Relaxed point defects in Ba7Ge2S6 (Imm2)

Each is one defect in a periodic cell, named by the atoms that it adds and removes. Nearby atoms may have rearranged, and its site needn't be the most stable one. Unless it was free, the lattice is the bulk crystal's, which may come from another functional.

One S vacancy (Ba28Ge8S23), relaxed in r2SCAN:
59
Lattice="0 -12.8347 0 -11.2104 -3.2087 6.9363 -22.4208 -19.2521 0" pbc="T T T"
S -13.487 -16.067 0.036
Ge -22.515 -24.259 0.125
S -13.533 -22.478 0.052
Ba -8.945 -19.26 0.083
S -8.946 -16.062 0.091
S -4.468 -16.075 0.081
Ba -13.503 -12.868 0.091
Ba -8.939 -12.858 0.117
S -8.904 -9.641 0.053
Ba -13.504 -19.259 0.157
Ge -23.677 -19.634 1.501
Ge -21.134 -19.125 1.465
Ge -23.701 -25.801 1.805
Ge -21.127 -25.585 1.803
Ba -20.425 -22.299 2.22
Ba -24.47 -29.063 2.265
Ba -15.856 -22.452 2.291
S -15.871 -19.244 2.336
Ba -6.655 -16.067 2.306
Ba -20.32 -15.962 2.33
Ba -15.856 -16.049 2.274
S -15.885 -12.838 2.282
Ba -6.586 -9.686 2.259
S -6.609 -6.414 2.332
Ba -24.621 -22.555 2.439
S -11.216 -19.273 2.369
S -11.225 -12.868 2.367
S -6.646 -12.922 2.365
Ba -11.256 -9.643 2.542
Ba -11.291 -16.079 2.595
S -13.775 -16.022 4.373
S -8.704 -9.721 4.358
S -13.736 -9.587 4.389
S -26.798 -28.913 4.593
S -18.098 -22.437 4.584
S -18.072 -16.036 4.615
Ba -13.47 -12.806 4.616
Ba -8.984 -6.645 4.621
Ba -26.983 -25.729 4.743
S -26.928 -22.506 4.672
Ba -26.992 -19.264 4.733
S -22.422 -16.072 4.743
Ba -17.876 -12.826 4.731
S -22.45 -22.464 4.772
Ba -22.443 -19.271 4.83
Ba -17.831 -19.238 4.779
Ba -13.285 -19.136 4.842
Ba -9.135 -12.786 4.778
Ba -22.426 -25.679 4.985
Ge -10.03 -3.738 5.837
Ba -29.318 -28.9 6.849
Ge -11.448 -14.72 6.8
Ge -11.135 -10.694 6.787
Ba -15.51 -9.635 6.842
S -29.238 -25.702 6.898
Ba -29.208 -22.48 6.928
S -29.262 -19.27 6.909
Ba -15.47 -16.064 6.902
S -15.613 -12.84 6.913
